Relaxed crystal structures

LiAgSr2O4 (P4/mmm), relaxed in r2SCAN:
{"group": "P4/mmm", "cell": {"a": 5.711, "c": 3.395}, "sites": [["Li", "1a", 0, 0, 0], ["Ag", "1c", 0.5, 0.5, 0], ["Sr", "2e", 0, 0.5, 0.5], ["O", "4j", 0.2514, 0.2514, 0]]}

SrNbO2N (Ima2), relaxed in r2SCAN:
{"group": "Ima2", "cell": {"a": 7.996, "b": 5.768, "c": 5.832}, "sites": [["Nb", "4b", 0.25, 0.0133, 0.012], ["Sr", "4a", 0, 0, 0.5123], ["O", "4a", 0, 0, 1.0605], ["N", "4b", 0.25, 0.2784, 0.2725], ["O", "4b", 0.25, 0.7202, 0.8436]]}

SrInON (P63mc), relaxed in r2SCAN:
{"group": "P6_3mc", "cell": {"a": 3.624, "c": 11.825}, "sites": [["In", "2a", 0, 0, 0], ["O", "2a", 0, 0, 0.326], ["Sr", "2b", "1/3", "2/3", 0.2307], ["N", "2b", "1/3", "2/3", 0.5684]]}

SrInON (R3m), relaxed in r2SCAN:
{"group": "R3m", "cell": {"a": 3.478, "c": 17.003}, "sites": [["In", "3a", 0, 0, 0], ["Sr", "3a", 0, 0, 0.5067], ["N", "3a", 0, 0, 0.2733], ["O", "3a", 0, 0, 0.7525]]}

SrInAsO (P63mc), relaxed in r2SCAN:
{"group": "P6_3mc", "cell": {"a": 4.184, "c": 12.241}, "sites": [["In", "2a", 0, 0, 0], ["O", "2a", 0, 0, 0.3299], ["Sr", "2b", "1/3", "2/3", 0.2759], ["As", "2b", "1/3", "2/3", 0.5818]]}

SrGaSbO (P63mc), relaxed in r2SCAN:
{"group": "P6_3mc", "cell": {"a": 4.216, "c": 12.333}, "sites": [["Ga", "2a", 0, 0, 0], ["O", "2a", 0, 0, 0.3488], ["Sr", "2b", "1/3", "2/3", 0.2989], ["Sb", "2b", "1/3", "2/3", 0.5845]]}

SrGe2O (P63mc), relaxed in r2SCAN:
{"group": "P6_3mc", "cell": {"a": 4.03, "c": 12.051}, "sites": [["Ge", "2a", 0, 0, 0], ["O", "2a", 0, 0, 0.3463], ["Sr", "2b", "1/3", "2/3", 0.2841], ["Ge", "2b", "1/3", "2/3", 0.5756]]}

SrGe2O (R3m), relaxed in r2SCAN:
{"group": "R3m", "cell": {"a": 4.028, "c": 18.227}, "sites": [["Ge", "3a", 0, 0, 0], ["O", "3a", 0, 0, 0.8986], ["Sr", "3a", 0, 0, 0.1912], ["Ge", "3a", 0, 0, 0.3845]]}

SrInAsO (R3m), relaxed in r2SCAN:
{"group": "R3m", "cell": {"a": 4.161, "c": 18.82}, "sites": [["In", "3a", 0, 0, 0], ["O", "3a", 0, 0, 0.8894], ["Sr", "3a", 0, 0, 0.1876], ["As", "3a", 0, 0, 0.3892]]}

SrInAsO (P3m1), relaxed in r2SCAN:
{"group": "P3m1", "cell": {"a": 4.149, "c": 6.231}, "sites": [["In", "1a", 0, 0, 0], ["O", "1a", 0, 0, 0.6651], ["Sr", "1c", "2/3", "1/3", 0.5447], ["As", "1b", "1/3", "2/3", 0.1687]]}
